Relaxed surfaces of Ca2NbScSi2O10 (P-1)

Miller indices refer to the conventional cell with roughly a = 5.6 Å, b = 5.5 Å, c = 7.3 Å, alpha = 103.6°, beta = 104.3°, gamma = 105.8°. A slab's termination, or an adsorbate's site, needn't be the most stable one. Unless it was free, the lattice is the bulk crystal's, which may come from another functional.

A (110) slab (8 Ca, 4 Nb, 40 O, 4 Sc and 8 Si atoms), relaxed in r2SCAN:
64
Lattice="7.277 0 0 -0.0621 8.8329 0 0 0 26.3419" pbc="T T F"
O 2.362 0.56 7.671
O 5.726 8.085 7.676
O 4.438 2.427 7.95
O 3.021 5.068 8.098
O 6.953 3.723 8.21
O 0.64 6.336 8.194
Ca 6.468 1.321 8.442
Ca 3.369 7.53 8.389
Si 3.155 1.594 8.573
Sc 4.882 4.247 8.649
Nb 1.295 4.564 8.731
Si 6.578 7.18 8.678
O 2.11 2.758 9.207
O 5.55 6.104 9.357
O 3.904 0.689 9.736
O -0.057 8.27 9.756
O 4.657 3.743 10.59
O 1.176 4.96 10.598
O 3.004 6.922 10.818
O 6.541 1.84 11.009
Nb 7.253 0.022 11.625
O 1.732 0.731 11.587
Ca 2.176 2.945 11.639
Si 1.886 6.076 11.634
Sc 3.578 8.821 11.609
Si 5.389 2.781 11.698
Ca 5.08 5.854 11.697
O 5.465 8.082 11.834
O 0.701 7.023 12.227
O 4.23 1.888 12.405
O 6.072 3.846 12.737
O 2.653 5.112 12.685
O 7.156 0.582 13.605
O 3.235 8.149 13.657
O 1.72 2.54 13.937
O 5.187 6.238 14.115
O 0.423 5.179 14.508
Si 0.562 1.647 14.644
Ca 0.808 7.407 14.645
Ca 3.774 1.483 14.703
Sc 2.31 4.44 14.733
Nb 5.975 4.406 14.716
Si 4.002 7.185 14.708
O 4.218 3.697 14.755
O 6.686 2.588 15.333
O 2.885 6.339 15.524
O 4.712 8.301 15.744
O 1.294 0.685 15.752
O 2.047 3.739 16.605
O 5.945 4.991 16.586
O 0.339 7.157 16.984
O 3.84 1.67 17.134
Nb 4.594 8.697 17.611
Sc 1.068 0.181 17.693
Si 6.587 6.081 17.664
Si 2.796 2.834 17.768
Ca 6.76 3.107 17.9
Ca 2.519 5.732 17.953
O 6.274 0.705 18.132
O 5.248 6.925 18.148
O 2.867 8.193 18.244
O 1.512 2.001 18.392
O 3.589 3.868 18.671
O 0.163 5.176 18.666

A (01-2) slab (8 Ca, 4 Nb, 40 O, 4 Sc and 8 Si atoms), relaxed in r2SCAN with the first 26 atoms held:
64
Lattice="5.5004 0 0 0.7096 10.6711 0 0 0 27.6985" pbc="T T F"
O 1.729 6.446 11.603
Si 2.171 4.862 11.654
O 3.066 1.712 11.844
O 0.494 1.223 11.896
Sc 4.778 2.933 12.184
Nb 2.383 8.269 12.184
O 0.989 4.154 12.524
O 3.561 4.644 12.472
Si 1.885 1.005 12.713
O 3.036 10.092 12.765
Ca 5.284 6.196 13.074
O 3.437 7.441 13.526
O 0.778 8.415 13.458
O 1.718 1.586 14.241
O 4.56 2.561 14.172
Ca 2.713 3.806 14.625
O 5.671 10.581 14.934
Si 0.612 8.997 14.985
O 4.436 5.357 15.227
O 1.507 5.847 15.175
Nb 5.614 1.732 15.515
Sc 3.219 7.068 15.515
O 2.002 8.779 15.803
O 4.931 8.289 15.855
Si 5.826 5.139 16.045
O 0.768 3.555 16.096
O 3.1 5.198 7.406
O 3.317 2.437 7.995
O 5.767 4.117 7.999
Ca 1.34 6.091 8.54
O 5.469 0.6 8.604
Nb 4.056 4.278 8.569
O 2.925 7.913 8.643
O 5.626 8.211 8.723
Si 4.083 1.372 8.973
Sc 1.699 9.5 8.95
Ca 1.385 2.317 9.41
Si 4.301 7.599 9.443
O 2.946 0.325 9.478
O 4.62 5.995 9.615
O 4.657 2.591 10.033
O 2.303 4.383 10.1
O 1.396 9.224 10.849
O 4.035 8.177 10.989
Ca 4.99 10.324 11.499
Ca 3.717 10.349 16.199
O 3.962 1.824 16.71
O 1.101 0.778 16.849
O 5.694 5.618 17.598
O 3.34 7.411 17.665
O 3.377 4.006 18.083
O 5.051 9.677 18.221
Si 3.696 2.403 18.255
Ca 1.112 7.685 18.288
Sc 0.798 0.502 18.748
Si 3.914 8.63 18.725
O 2.371 1.791 18.976
O 5.072 2.089 19.055
Nb 3.941 5.724 19.129
O 2.528 9.402 19.094
Ca 1.157 3.911 19.158
O 2.23 5.884 19.699
O 4.68 7.565 19.703
O 4.897 4.804 20.292
